Relaxed point defects in NbGeSb (Pnma)

Each is one defect in a periodic cell, named by the atoms that it adds and removes. Nearby atoms may have rearranged, and its site needn't be the most stable one. Unless it was free, the lattice is the bulk crystal's, which may come from another functional.

One interstitial H atom (Ge12HNb12Sb12), relaxed in r2SCAN with the lattice free:
37
Lattice="6.8753 -7.4942 -0.0053 0.0011 -11.2402 -0.0018 0.006 -11.2416 -9.0115" pbc="T T T"
Ge 2.633 -21.548 -8.682
Ge 2.642 -17.815 -8.677
Ge 2.635 -14.064 -8.685
Sb 0.51 -19.68 -7.79
Sb 0.533 -15.967 -7.835
Sb 0.528 -12.165 -7.822
Nb 5.174 -25.298 -7.552
Nb 5.179 -21.556 -7.573
Nb 5.182 -17.81 -7.552
H 6.65 -21.684 -6.256
Nb 1.741 -17.808 -6.004
Nb 1.733 -14.065 -6
Nb 1.742 -10.314 -6.001
Sb 3.947 -19.683 -5.767
Sb 3.945 -15.939 -5.765
Sb 3.944 -12.182 -5.763
Ge 6.069 -17.801 -4.883
Ge 6.066 -14.067 -4.883
Ge 6.038 -21.55 -4.664
Ge 0.841 -15.961 -4.154
Ge 0.842 -12.164 -4.159
Ge 0.826 -8.439 -4.169
Sb 2.949 -17.808 -3.293
Sb 2.946 -14.067 -3.295
Sb 2.94 -10.306 -3.281
Nb 5.151 -15.933 -3.052
Nb 5.144 -19.656 -3.03
Nb 5.14 -12.21 -3.032
Nb 1.719 -12.186 -1.503
Nb 1.717 -8.438 -1.494
Nb 1.717 -4.699 -1.503
Sb 6.387 -17.795 -1.255
Sb 6.383 -14.072 -1.255
Sb 6.39 -10.315 -1.257
Ge 4.261 -15.937 -0.378
Ge 4.258 -12.187 -0.375
Ge 4.265 -8.436 -0.375
